Relaxed structures from a DFT study of N2O adsorbed on α-cristobalite SiO2(101) with 2.4 OSiMe3 and 2.4 OH per nm²

They can include metastable forms and reference structures, such as a clean host or a free molecule. Learned potentials proposed many of the starting structures, and made any amorphous part.

A slab (C12H48N2O65Si36), relaxed in r2SCAN+rVV10 with the first 40 atoms held:
163
Lattice="12.8567 0 0 -2.0524 12.6918 0 0 0 29" pbc="T T F"
H 7.08 2.814 5
H 3.353 5.987 5
H -0.375 9.16 5
H 8.755 12.333 5
H 1.73 0.184 5.474
H 10.859 3.357 5.474
H 7.132 6.53 5.474
H 3.405 9.703 5.474
O 5.86 1.102 6.332
O 2.133 4.275 6.332
O 11.262 7.448 6.332
O 7.535 10.621 6.332
Si 6.589 2.542 6.355
Si 2.862 5.715 6.355
Si -0.866 8.888 6.355
Si 8.264 12.061 6.355
Si 2.254 0.294 6.843
O 9.267 0.518 6.773
Si 11.383 3.467 6.843
O 5.539 3.691 6.773
Si 7.656 6.64 6.843
O 1.812 6.864 6.773
Si 3.929 9.813 6.843
O 10.941 10.037 6.773
O 0 2.816 6.898
O 9.129 5.989 6.898
O 5.402 9.162 6.898
O 1.675 12.335 6.898
Si 5.232 0.017 7.345
O 2.383 1.84 7.29
Si 1.505 3.19 7.345
O 11.512 5.013 7.29
Si 10.634 6.363 7.345
O 7.785 8.186 7.29
Si 6.907 9.536 7.345
O 4.058 11.358 7.29
O 7.806 2.577 7.414
O 4.078 5.75 7.414
O 0.351 8.923 7.414
O 9.48 12.096 7.414
Si 9.104 1.724 7.831
Si 5.376 4.891 7.848
Si 1.648 8.068 7.841
O 10.411 2.672 7.866
O 6.681 5.844 7.866
O 2.957 9.015 7.865
Si 10.777 11.234 7.853
O -0.774 12.188 7.865
O 5.285 0.636 8.836
O 1.534 3.802 8.849
O 10.672 6.995 8.831
O 6.932 10.144 8.85
O 8.88 1.125 9.305
O 5.18 4.293 9.335
O 1.431 7.485 9.326
O 10.572 10.638 9.34
O 9.595 5.071 10.227
O 2.122 11.398 10.216
Si 4.837 0.178 10.316
O 0.487 1.883 10.279
Si 10.245 6.55 10.322
O 5.884 8.215 10.276
Si 6.515 9.701 10.348
Si 1.126 3.365 10.352
O 11.096 0.576 10.644
Si 9.602 1.166 10.742
O 7.367 3.76 10.745
O 3.629 6.945 10.683
Si 5.853 4.314 10.805
Si 2.129 7.527 10.78
O -0.117 10.09 10.752
Si -1.624 10.667 10.819
O 3.728 1.201 10.885
O 9.14 7.57 10.906
O 0.023 4.376 10.968
O 5.401 10.708 10.953
O 6.102 0.213 11.318
Si 12.553 0.882 11.279
O 9.688 2.673 11.327
O 2.407 3.411 11.334
Si 8.867 4.064 11.268
O 11.531 6.591 11.291
Si 5.1 7.222 11.288
O 7.778 9.759 11.346
Si 1.374 10.426 11.28
O 5.898 5.822 11.401
O 2.189 9.03 11.383
O -1.552 12.18 11.392
O 8.722 0.247 11.719
O 4.991 3.368 11.783
O 1.274 6.591 11.766
O 10.354 9.748 11.811
Si 5.322 12.06 11.841
Si 3.633 2.492 11.856
Si -0.086 5.724 11.86
Si 9.007 8.856 11.886
O 12.458 1.494 12.777
O 8.908 4.659 12.775
O 5.05 7.821 12.795
O 1.384 11.078 12.763
H 12.106 2.382 12.889
H 4.702 8.708 12.929
H 1.168 12.009 12.882
H 8.424 5.468 12.963
O 3.391 1.961 13.354
O -0.31 5.362 13.409
O 8.745 8.349 13.38
O 5.189 11.716 13.408
H -0.02 8.448 13.53
H 7.444 2.204 13.634
H 11.137 8.141 13.883
H 5.845 1.594 14.066
H 9.902 0.808 14.177
H 3.822 4.914 14.202
H 6.401 9.871 14.171
H 6.748 6.131 14.26
C -0.712 8.065 14.287
C 6.878 1.67 14.404
H 0.919 3.559 14.42
Si 7.63 0.003 14.685
H 5.217 3.972 14.72
H 2.197 6.76 14.673
Si -0.238 6.331 14.77
H 2.068 9.556 14.827
H 7.904 11.86 14.826
C 9.463 0.137 14.916
Si 3.172 2.611 14.879
C 4.169 4.185 14.939
Si 8.038 8.152 14.871
H 0.833 1.904 15.023
H 8.273 5.644 15.044
C 7.472 6.385 15.04
C 1.351 2.859 15.136
H -0.648 8.735 15.148
C 6.57 9.272 15.065
H 5.663 8.695 15.25
H 6.909 2.279 15.311
C 1.497 6.408 15.436
N 3.163 11.2 15.444
H 10.45 5.495 15.609
H 1.131 10.807 15.608
C 2.071 10.259 15.661
H 1.856 5.45 15.807
H 9.685 0.535 15.909
H 4.121 4.663 15.92
H 6.697 9.959 15.903
C 11.472 5.527 15.991
H 6.941 6.286 15.992
H 9.677 9.592 16.027
H 3.183 0.455 16.067
H 4.803 1.148 16.107
H 1.151 3.233 16.144
O 5.09 11.968 16.121
C 3.743 1.388 16.156
H 11.79 4.496 16.165
H 10.143 7.896 16.195
C 9.295 8.578 16.175
H 1.531 7.12 16.266
N 4.011 11.109 16.323
H 2.166 9.732 16.613
H 11.462 6.041 16.955
H 3.536 1.795 17.15
H 8.814 8.548 17.157
